Relaxed structures from a DFT study of the aqueous cleavage of the Ge-Te bond of GeH2(OH)-TeGeH3 (a cluster model of GeTe) by H3PO4; 3 further explicit waters

They can include metastable forms and fragments. Learned potentials proposed many of the starting structures.

The reactants' complex (2 Ge, 15 H, 8 O, 1 P and 1 Te atoms, singlet), relaxed in B3LYP-D4 in a continuum of water:
27
pbc="F F F"
O -1.356 2.02 0.234
Ge -2.834 1.965 -0.845
Te -2.647 0.108 -2.628
Ge -2.956 -1.838 -0.926
O 0.84 -0.357 -2.37
P 1.367 0.131 -0.958
O 2.901 0.14 -1.218
O 0.941 1.626 -0.774
O 0.92 -0.747 0.166
O 2.544 -1.065 2.36
O 4.429 0.115 0.825
O -1.087 -0.075 1.901
H -1.373 1.291 0.913
H -2.83 3.326 -1.55
H -4.027 1.706 0.087
H -1.582 -2.44 -0.591
H -3.623 -1.266 0.336
H -3.855 -2.888 -1.599
H -0.136 -0.25 -2.493
H 3.52 0.164 -0.391
H -0.004 1.796 -0.385
H 1.907 -1.023 1.607
H 2.692 -2.01 2.517
H 4.616 1.004 1.164
H 3.836 -0.312 1.501
H -1.819 -0.705 1.82
H -0.383 -0.417 1.298

The products' complex (2 Ge, 15 H, 8 O, 1 P and 1 Te atoms, singlet), relaxed in B3LYP-D4 in a continuum of water:
27
pbc="F F F"
O -1.238 -0.256 1.802
Ge -2.443 0.435 0.648
Te -0.318 -3.365 0.52
Ge -1.277 -2.859 -1.8
O -1.487 0.754 -0.895
P -0.293 1.696 -1.243
O 0.15 2.521 -0.076
O -0.75 2.587 -2.471
O 0.81 0.842 -1.918
O 0.701 1.386 2.13
O 3.014 0.215 1.81
O 2.02 -0.889 -0.564
H -0.946 -1.164 1.513
H -2.862 1.781 1.222
H -3.457 -0.608 0.212
H -1.462 -4.16 -2.62
H -0.346 -1.935 -2.619
H -2.66 -2.169 -1.724
H 1.298 0.125 -1.326
H 0.546 1.907 1.256
H -1.416 3.264 -2.258
H 1.605 0.935 2.055
H -0.023 0.659 2.094
H 3.257 -0.431 2.495
H 3.766 0.827 1.751
H 1.398 -1.588 -0.248
H 2.414 -0.511 0.254
